Computed properties of CuGa3P2S2 (P-4m2)

CuGa3P2S2 was built from CuGa3P2Se2 (P-4m2; itself a constructed crystal) by replacing Se by S.

The geometry is from HSE06 (our DFT code, 420 eV cutoff) under symmetry constraints. Values from r2SCAN (our DFT code), the machine-learned potential MACE-MPA-0 and r2SCAN+D3(BJ) (GPAW) follow a separate relaxation.

Computing times, on virtual CPUs of a shared AMD EPYC server
Method | k-points | One run
HSE06 (our DFT code) | 7×7×2 | 65 s on 2 CPUs
r2SCAN (our DFT code) | 7×7×2 | 38 s on 1 CPU
r2SCAN+D3(BJ) (GPAW) | 7×7×2 | not given
r2SCANh (VASP) | 4×4×1 | not given
MACE-MPA-0 | n/a | under 1 s on 1 CPU
One run is the wall time to compute the 8-atom cell from scratch, at fixed geometry with those k-points, plus any analysis of its bands, orbitals and charges, which differs between methods.

The formation energy's elemental references include orthorhombic P and the S8 molecule.

Property | Method and value
Band gap (eV) | HSE06 gives 1.85, r2SCAN gives 1.07, r2SCAN+D3(BJ) gives 1.08
Formation energy (eV/atom) | HSE06 gives −0.613, r2SCAN gives −0.614, MACE-MPA-0 gives −0.496
Volume per atom (Å³) | HSE06 gives 19.70, r2SCAN gives 19.44, MACE-MPA-0 gives 20.09, r2SCAN+D3(BJ) gives 19.41
Bulk modulus (GPa) | MACE-MPA-0 gives 73
Harmonic-mean electron mass (m_e) | r2SCAN gives 0.166
Harmonic-mean hole mass (m_e) | r2SCAN gives 0.43
Shear modulus (GPa) | MACE-MPA-0 gives 33

In HSE06 the gap is direct. All-electron WC in the program FLEUR disagrees on the band gap, giving 0.58 eV.

At 0 K, HSE06 finds no imaginary vibration at the zone centre.

data_CuGa3P2S2
_symmetry_space_group_name_H-M 'P-4m2'
_symmetry_Int_Tables_number 115
_cell_length_a 3.815
_cell_length_b 3.815
_cell_length_c 10.829
_cell_angle_alpha 90
_cell_angle_beta 90
_cell_angle_gamma 90
loop_
_atom_site_label
_atom_site_fract_x
_atom_site_fract_y
_atom_site_fract_z
P1 0 0.5 0.3727
Cu1 0 0 0
Ga1 0 0 0.5
Ga2 0.5 0.5 0.2463
S1 0.5 0 0.123

Cu has 4 S at 2.33 Å.